Relaxed crystal structures

TiGa4C4 (P-3m1), relaxed in r2SCAN:
{"group": "P-3m1", "cell": {"a": 3.305, "c": 22.451}, "sites": [["Ti", "2d", "1/3", "2/3", 0.0535], ["Ga", "2c", 0, 0, 0.1495], ["Ga", "2c", 0, 0, 0.3488], ["Ga", "2d", "1/3", "2/3", 0.5461], ["Ga", "2d", "1/3", "2/3", 0.7473], ["C", "1a", 0, 0, 0], ["C", "1b", 0, 0, 0.5], ["C", "2c", 0, 0, 0.2393], ["C", "2d", "1/3", "2/3", 0.6343], ["C", "2d", "1/3", "2/3", 0.8901]]}

TiGa4C4 (P-3m1), relaxed in PBEsol:
{"group": "P-3m1", "cell": {"a": 3.294, "c": 22.263}, "sites": [["Ti", "2d", "1/3", "2/3", 0.0531], ["Ga", "2c", 0, 0, 0.1486], ["Ga", "2c", 0, 0, 0.3476], ["Ga", "2d", "1/3", "2/3", 0.5464], ["Ga", "2d", "1/3", "2/3", 0.7477], ["C", "1a", 0, 0, 0], ["C", "1b", 0, 0, 0.5], ["C", "2c", 0, 0, 0.239], ["C", "2d", "1/3", "2/3", 0.635], ["C", "2d", "1/3", "2/3", 0.8906]]}

ZrGa2Al2C4 (P-3m1), no spin, relaxed in r2SCAN:
{"group": "P-3m1", "cell": {"a": 3.339, "c": 22.676}, "sites": [["Zr", "2d", "1/3", "2/3", 0.0595], ["Al", "2c", 0, 0, 0.1603], ["Ga", "2c", 0, 0, 0.3527], ["Al", "2d", "1/3", "2/3", 0.5437], ["Ga", "2d", "1/3", "2/3", 0.7391], ["C", "1a", 0, 0, 0], ["C", "1b", 0, 0, 0.5], ["C", "2c", 0, 0, 0.2479], ["C", "2d", "1/3", "2/3", 0.6292], ["C", "2d", "1/3", "2/3", 0.8773]]}

ThAl4C4 (P-3m1), relaxed in r2SCAN:
{"group": "P-3m1", "cell": {"a": 3.452, "c": 22.941}, "sites": [["Th", "2d", "1/3", "2/3", 0.0722], ["Al", "2c", 0, 0, 0.1827], ["Al", "2c", 0, 0, 0.3591], ["Al", "2d", "1/3", "2/3", 0.5429], ["Al", "2d", "1/3", "2/3", 0.7195], ["C", "1a", 0, 0, 0], ["C", "1b", 0, 0, 0.5], ["C", "2c", 0, 0, 0.2674], ["C", "2d", "1/3", "2/3", 0.6263], ["C", "2d", "1/3", "2/3", 0.8559]]}
